Relaxed point defects in KV2AsMo2O12 (P1)

Each is one defect in a periodic cell, named by the atoms that it adds and removes. Nearby atoms may have rearranged, and its site needn't be the most stable one. Unless it was free, the lattice is the bulk crystal's, which may come from another functional.

One Mo vacancy (As4K4Mo7O48V8, net moment 1.6 μB), relaxed in r2SCAN+rVV10:
71
Lattice="-4.252 -3.9004 -6.4525 0.1622 -9.4039 0.0411 -21.7429 -3.6886 -6.5998" pbc="T T T"
O -20.515 -7.331 -11.355
V -21.621 -15.155 -11.117
O -22.346 -13.388 -10.728
O -21.668 -9.83 -10.45
O -17.881 -14.94 -10.229
O -23.005 -6.949 -10.148
As -23.57 -12.732 -9.791
O -16.806 -10.189 -9.427
O -20.969 -5.659 -9.14
O -15.634 -13.971 -8.974
O -16.693 -7.387 -8.941
O -14.308 -8.987 -8.834
O -22.949 -11.61 -8.697
O -20.2 -11.101 -8.558
O -14.232 -11.695 -8.497
V -21.542 -10.25 -8.543
V -12.937 -10.26 -8.461
O -11.612 -8.735 -8.483
O -20.565 -8.451 -8.463
V -17.47 -5.311 -8.41
O -18.11 -13.389 -8.091
O -11.462 -11.524 -8.094
As -20.433 -6.826 -8.089
As -11.699 -7.138 -7.911
O -9.324 -13.382 -7.758
Mo -9.71 -11.673 -7.824
O -18.821 -6.552 -7.672
O -10.132 -6.621 -7.537
K -18.078 -9.212 -7.285
K -13.2 -4.253 -7.094
K -20.459 -13.051 -6.808
O -16.568 -5.616 -6.711
O -12.735 -6.944 -6.612
O -21.293 -6.55 -6.585
O -7.679 -5.939 -6.554
O -13.222 -10.182 -6.489
O -4.245 -10.578 -6.397
O -9.326 -11.001 -6.246
K -8.658 -8.396 -6.187
O -18.215 -11.544 -5.993
O -15.883 -10.197 -5.416
O -6.978 -10.596 -5.347
Mo -5.326 -10.039 -5.099
Mo -14.176 -9.918 -5.041
Mo -16.174 -5.176 -5.045
O -11.743 -5.046 -4.987
O -5.514 -8.257 -4.875
Mo -7.283 -5.388 -4.937
O -14.494 -5.646 -4.79
O -7.819 -3.722 -4.832
V -4.119 -6.923 -4.679
O -5.508 -5.542 -4.707
O -11.244 -8.037 -4.569
O -13.982 -8.26 -4.477
V -12.775 -6.735 -4.529
V -8.497 -11.367 -4.352
O -2.967 -8.421 -4.312
O -2.827 -5.559 -4.257
O -10.29 -2.886 -4.097
O -9.11 -9.563 -3.892
O -8.226 -6.511 -3.932
O -4.837 -10.843 -3.629
Mo -11.216 -4.254 -3.457
As -10.506 -8.84 -3.285
Mo -2.348 -4.46 -2.919
O -4.53 -6.95 -2.644
O -8.014 -2.115 -2.632
O -2.574 -10.241 -2.258
O -3.755 -3.567 -2.333
V -4.351 -1.759 -1.851
O -1.608 -5.276 -1.558
